Relaxed structures from a DFT study of these cases:
- interstitial O in Ti2N (P42/mnm)
- a neutral N vacancy in Ti2N (P42/mnm)
- O trapped at a vacancy of N in Ti2N (P42/mnm)
- a neutral Ti vacancy in Ti2N (P42/mnm)
- O trapped at a vacancy of Ti in Ti2N (P42/mnm)
- O migration by the interstitial mechanism in Ti2N (P42/mnm)

They can include metastable forms, forms that only their symmetry keeps from distorting, and reference structures, such as a clean host or a free molecule. Many lattices were held, and may come from another functional. Learned potentials proposed many of the starting structures, and made any amorphous part.

A supercell (32 N, 1 O and 64 Ti atoms), relaxed in r2SCAN:
97
Lattice="0 9.8862 6.0565 9.8862 0 -6.0565 0 9.8862 -6.0565" pbc="T T T"
Ti 8.976 10.985 -10.566
Ti 8.392 8.449 -9.085
Ti 6.423 11.342 -9.085
Ti 8.905 5.98 -7.573
N 7.412 7.419 -7.573
Ti 5.921 8.853 -7.573
Ti 3.966 10.917 -7.573
Ti 8.977 10.986 -7.603
N 7.417 12.369 -7.572
Ti 8.9 15.885 -7.554
N 9.881 0.008 -6.051
Ti 8.369 3.531 -6.077
Ti 6.426 6.39 -6.06
Ti 3.458 8.44 -6.06
Ti 8.391 8.459 -6.062
N 4.952 9.885 -6.062
N 9.88 9.895 -6.063
Ti 1.516 11.298 -6.077
Ti 6.448 11.324 -6.064
Ti 6.426 16.276 -6.054
Ti 8.369 13.417 -6.038
Ti 8.901 5.998 -4.56
Ti 0.984 8.831 -4.56
N 7.417 2.483 -4.542
Ti 5.897 3.913 -4.547
Ti 3.954 5.967 -4.546
N 2.476 7.406 -4.545
N 7.409 7.424 -4.544
Ti 5.931 8.862 -4.546
Ti 3.988 10.916 -4.546
Ti 8.909 10.918 -4.54
N 2.468 12.345 -4.542
N 7.412 12.357 -4.543
Ti 5.919 13.799 -4.541
Ti 3.965 15.863 -4.541
Ti 8.905 15.866 -4.541
N 7.412 17.305 -4.541
N 4.944 0.001 -3.029
Ti 3.45 3.496 -3.029
Ti 8.272 3.627 -3.029
N -0.001 4.944 -3.029
N 4.931 4.949 -3.029
N 9.859 5.015 -3.029
Ti 1.487 6.382 -3.029
Ti 6.425 6.392 -3.029
Ti 3.459 8.438 -3.029
Ti 8.398 8.448 -3.029
N 0.025 9.815 -3.03
N 4.954 9.881 -3.029
Ti 1.611 11.203 -3.029
Ti 6.434 11.334 -3.029
O -0.001 12.357 -3.031
Ti 3.461 13.374 -3.029
Ti 8.399 13.388 -3.029
N 4.941 14.829 -3.029
Ti 1.493 16.267 -3.029
Ti 6.429 16.274 -3.029
N 2.472 2.473 -1.515
Ti 0.975 3.911 -1.517
Ti 5.897 3.913 -1.511
Ti 3.954 5.967 -1.512
N 2.476 7.406 -1.513
N 7.409 7.424 -1.513
Ti 0.984 8.832 -1.497
Ti 5.93 8.862 -1.512
Ti 3.988 10.916 -1.511
Ti 8.91 10.918 -1.517
N 2.468 12.346 -1.516
N 7.412 12.356 -1.515
Ti 0.907 13.731 -1.547
Ti 5.919 13.799 -1.516
Ti 3.965 15.863 -1.516
N 2.473 17.297 -1.516
Ti 3.436 3.506 0.006
N 0.004 4.935 0.005
N 4.933 4.944 0.005
Ti 1.494 6.37 0.005
Ti 3.458 8.44 0.003
Ti 8.39 8.459 0.005
N 4.952 9.885 0.005
Ti 1.515 11.299 0.019
Ti 6.448 11.324 0.006
Ti 3.436 13.392 -0.007
N 0.004 14.821 -0.006
N 4.933 14.83 -0.006
Ti 1.494 16.256 -0.006
Ti 0.908 3.844 1.546
N 2.472 7.41 1.515
Ti 0.98 8.85 1.516
Ti 5.92 8.853 1.515
Ti 3.965 10.917 1.515
N 2.472 12.359 1.513
Ti 0.975 13.798 1.516
Ti 3.456 8.442 3.028
N -0.001 9.885 3.028
Ti 1.485 11.328 3.028
Ti 0.98 8.85 4.54

A supercell (31 N, 1 O and 64 Ti atoms), relaxed in r2SCAN:
96
Lattice="0 9.8862 6.0565 9.8862 0 -6.0565 0 9.8862 -6.0565" pbc="T T T"
Ti 8.868 10.905 -10.592
Ti 8.422 8.422 -9.09
Ti 6.41 11.351 -9.081
Ti 8.421 13.363 -9.081
Ti 8.879 5.948 -7.571
N 7.415 7.414 -7.571
Ti 5.948 8.879 -7.57
Ti 3.937 10.892 -7.57
Ti 8.881 10.891 -7.576
N 7.414 12.358 -7.567
Ti 8.88 15.835 -7.57
Ti 8.424 3.47 -6.056
N 4.943 4.943 -6.056
N 9.885 4.942 -6.056
Ti 6.409 6.409 -6.056
Ti 3.471 8.423 -6.056
Ti 8.421 8.42 -6.056
N 4.942 9.885 -6.056
Ti 6.409 11.351 -6.056
Ti 8.422 13.363 -6.056
N 7.412 2.474 -4.537
Ti 5.95 3.937 -4.542
Ti 3.937 5.949 -4.542
Ti 8.879 5.948 -4.542
N 2.474 7.412 -4.537
N 7.415 7.414 -4.542
Ti 1.019 8.868 -4.536
Ti 5.949 8.879 -4.542
Ti 3.937 10.892 -4.542
Ti 8.881 10.891 -4.537
N 2.474 12.359 -4.545
N 7.414 12.358 -4.545
Ti 5.949 13.824 -4.542
Ti 3.938 15.835 -4.542
Ti 8.88 15.835 -4.542
N 7.413 17.299 -4.545
N 4.943 0 -3.028
Ti 3.477 3.477 -3.027
N 0 4.943 -3.028
N 4.943 4.943 -3.028
Ti 1.465 6.409 -3.025
Ti 6.409 6.409 -3.027
Ti 3.477 8.421 -3.025
Ti 8.422 8.421 -3.023
N 0.001 9.886 -3.03
N 4.943 9.886 -3.028
Ti 1.465 11.351 -3.033
Ti 6.409 11.352 -3.031
Ti 3.477 13.363 -3.029
Ti 8.421 13.363 -3.031
N 4.943 14.829 -3.028
Ti 6.409 16.295 -3.029
N 2.473 2.473 -1.511
Ti 1.006 3.937 -1.514
Ti 5.949 3.938 -1.514
Ti 3.938 5.949 -1.514
N 2.473 7.414 -1.511
N 7.413 7.413 -1.511
Ti 1.006 8.881 -1.519
Ti 5.949 8.88 -1.514
Ti 3.938 10.893 -1.514
Ti 8.868 10.904 -1.52
N 2.472 12.358 -1.514
N 7.412 12.36 -1.519
Ti 1.007 13.824 -1.514
Ti 5.949 13.823 -1.514
Ti 3.937 15.835 -1.514
N 2.474 17.298 -1.519
O 0 0 0.001
Ti 1.472 1.472 0
Ti 3.479 3.479 0
N 4.943 4.943 0
Ti 1.465 6.409 0
Ti 6.407 6.407 0
Ti 3.478 8.421 0
Ti 8.415 8.414 0
N 0 9.886 0
N 4.944 9.888 0
Ti 6.415 11.349 0
Ti 1.466 11.352 0
Ti 3.478 13.364 0
N 0.002 14.83 0
Ti 1.463 16.302 0
Ti 1.006 3.937 1.514
N 2.472 7.414 1.511
Ti 1.005 8.881 1.52
Ti 5.949 8.88 1.514
Ti 3.938 10.893 1.515
N 2.472 12.358 1.515
Ti 1.007 13.824 1.514
N 0 4.943 3.029
Ti 1.465 6.41 3.026
Ti 3.477 8.421 3.026
N 0 9.886 3.031
Ti 1.464 11.351 3.033
Ti 1.019 8.868 4.537

A supercell (32 N, 1 O and 63 Ti atoms), relaxed in r2SCAN:
96
Lattice="0 9.8862 6.0565 9.8862 0 -6.0565 0 9.8862 -6.0565" pbc="T T T"
Ti 9.036 11.021 -10.695
Ti 8.408 8.468 -9.09
Ti 6.441 11.332 -9.098
Ti 8.895 5.981 -7.589
N 7.414 7.435 -7.574
Ti 5.933 8.879 -7.579
Ti 3.92 10.905 -7.585
Ti 8.91 10.912 -7.578
N 7.408 12.347 -7.571
Ti 8.897 15.859 -7.571
Ti 8.286 3.609 -6.057
N 4.944 4.945 -6.057
N 9.86 5.009 -6.057
Ti 6.418 6.411 -6.057
Ti 3.514 8.347 -6.057
Ti 8.405 8.453 -6.057
N 4.891 9.886 -6.057
Ti 6.406 11.333 -6.057
Ti 8.408 13.375 -6.057
N 9.88 14.83 -6.057
Ti 6.416 16.272 -6.057
Ti 1 8.857 -4.577
Ti 3.959 15.854 -4.55
N 7.429 2.475 -4.542
Ti 5.915 3.92 -4.54
Ti 3.957 5.948 -4.538
Ti 8.894 5.981 -4.525
N 2.477 7.385 -4.537
N 7.414 7.435 -4.54
Ti 5.933 8.879 -4.534
Ti 3.92 10.905 -4.528
Ti 8.91 10.912 -4.535
N 2.5 12.35 -4.499
N 7.408 12.347 -4.543
Ti 5.93 13.804 -4.55
Ti 8.897 15.859 -4.542
N 7.412 17.31 -4.545
Ti 3.462 3.515 -3.062
N 0.03 9.924 -3.077
N 4.931 0.013 -3.026
Ti 8.385 3.517 -3.012
N 0.014 4.925 -3.013
N 4.95 4.948 -3.017
Ti 1.49 6.368 -3.027
Ti 6.425 6.403 -3.026
Ti 3.455 8.43 -3.039
Ti 8.409 8.468 -3.024
N 4.931 9.9 -3.031
Ti 1.524 11.345 -2.985
Ti 6.441 11.332 -3.015
Ti 3.462 13.401 -2.995
Ti 8.385 13.404 -3.045
N 0.014 14.812 -3.044
N 4.95 14.834 -3.04
Ti 1.489 16.254 -3.029
Ti 6.424 16.29 -3.03
N 2.5 2.463 -1.558
Ti 5.93 3.918 -1.507
Ti 3.959 5.967 -1.506
N 2.464 7.406 -1.516
N 7.412 7.424 -1.512
Ti 0.981 8.858 -1.516
Ti 5.914 8.853 -1.523
Ti 3.97 10.912 -1.509
N 2.479 12.366 -1.5
N 7.429 12.362 -1.515
Ti 0.978 13.804 -1.512
Ti 5.915 13.806 -1.517
Ti 3.957 15.834 -1.519
N 2.477 17.271 -1.52
Ti 0.919 3.785 -1.449
Ti 9.036 11.021 -1.419
O 0.027 2.465 0
Ti 3.39 3.454 0
N 4.92 4.92 0
Ti 1.494 6.369 0
Ti 3.455 8.433 0
Ti 8.368 8.436 0
N 0.002 9.889 0
N 4.942 9.881 0
Ti 1.477 11.333 0
Ti 6.447 11.323 0
Ti 3.463 13.386 0
Ti 1.485 16.265 0
N 0.032 19.67 0
Ti 0.919 3.785 1.449
N 2.464 7.407 1.515
Ti 0.981 8.858 1.516
Ti 5.913 8.852 1.523
Ti 3.97 10.912 1.509
N 2.479 12.366 1.5
Ti 0.978 13.804 1.512
Ti 3.455 8.43 3.039
Ti 1.524 11.345 2.985
N 0.03 9.925 3.076
Ti 1 8.857 4.577

A supercell (32 N, 1 O and 63 Ti atoms), relaxed in r2SCAN:
96
Lattice="0 9.8862 6.0565 9.8862 0 -6.0565 0 9.8862 -6.0565" pbc="T T T"
Ti 8.925 10.906 -10.653
Ti 8.384 8.45 -9.08
Ti 6.434 11.334 -9.089
Ti 8.9 5.966 -7.57
N 7.407 7.423 -7.564
Ti 5.909 8.868 -7.56
Ti 8.922 10.91 -7.592
Ti 3.947 10.956 -7.604
N 7.424 12.35 -7.578
Ti 8.895 15.845 -7.577
Ti 8.34 3.534 -6.053
N 4.944 4.95 -6.056
N 9.884 4.905 -6.055
Ti 6.433 6.394 -6.053
Ti 8.402 8.447 -6.053
N 4.898 9.914 -6.052
Ti 6.44 11.336 -6.062
Ti 8.404 13.371 -6.06
N 9.874 14.816 -6.058
Ti 6.413 16.275 -6.057
Ti 3.42 8.462 -6.014
Ti 0.881 8.759 -4.569
N 7.411 2.467 -4.539
Ti 5.923 3.922 -4.541
Ti 3.966 5.968 -4.542
Ti 8.902 5.964 -4.539
N 2.443 7.314 -4.533
N 7.42 7.419 -4.54
Ti 5.944 8.877 -4.536
O 2.518 9.823 -4.468
Ti 8.905 10.902 -4.533
Ti 4.045 11.025 -4.53
N 7.427 12.359 -4.54
N 2.522 12.465 -4.516
Ti 5.936 13.809 -4.546
Ti 8.886 15.842 -4.536
Ti 3.952 15.864 -4.543
N 7.399 17.295 -4.54
Ti 3.471 3.522 -3.082
Ti 3.392 8.5 -3.056
N 0.027 9.891 -3.054
Ti 1.605 11.253 -3.114
N 4.932 0.013 -3.021
Ti 8.396 3.496 -3.04
N 4.954 4.955 -3.02
Ti 1.481 6.359 -3.006
Ti 6.434 6.39 -3.029
Ti 8.406 8.452 -3.026
N 4.944 9.904 -3.03
Ti 6.452 11.339 -3.021
Ti 3.48 13.412 -2.973
Ti 8.406 13.373 -3.012
N 0.008 14.812 -3.034
N 4.954 14.847 -3.032
Ti 1.483 16.272 -3.023
Ti 6.426 16.284 -3.022
N 2.481 2.485 -1.543
Ti 0.993 3.885 -1.515
Ti 5.938 3.922 -1.509
Ti 3.957 5.976 -1.508
N 2.47 7.412 -1.515
N 7.404 7.412 -1.517
Ti 0.953 8.825 -1.498
Ti 5.914 8.859 -1.522
Ti 3.978 10.935 -1.494
Ti 8.924 10.916 -1.456
N 2.461 12.341 -1.526
N 7.411 12.358 -1.51
Ti 0.979 13.781 -1.517
Ti 5.93 13.818 -1.511
Ti 3.961 15.867 -1.508
N 2.468 17.293 -1.498
Ti 3.421 3.47 -0.014
N 4.929 4.936 0.002
Ti 1.48 6.375 0.007
Ti 3.446 8.44 0
Ti 8.35 8.421 -0.003
N 0.001 9.895 -0.003
N 4.943 9.876 0.005
Ti 1.489 11.33 0.002
Ti 6.434 11.33 0.004
Ti 3.46 13.392 0.002
Ti 1.475 16.248 -0.015
N 0.005 19.756 -0.006
Ti 0.997 3.897 1.518
N 2.467 7.419 1.523
Ti 0.988 8.866 1.525
Ti 5.916 8.862 1.526
Ti 3.96 10.913 1.514
N 2.473 12.361 1.5
Ti 0.981 13.797 1.51
Ti 1.522 11.348 3.006
N 0.001 14.809 3.036
Ti 3.433 8.458 3.064
N 0.03 9.918 3.068
Ti 0.936 8.826 4.567
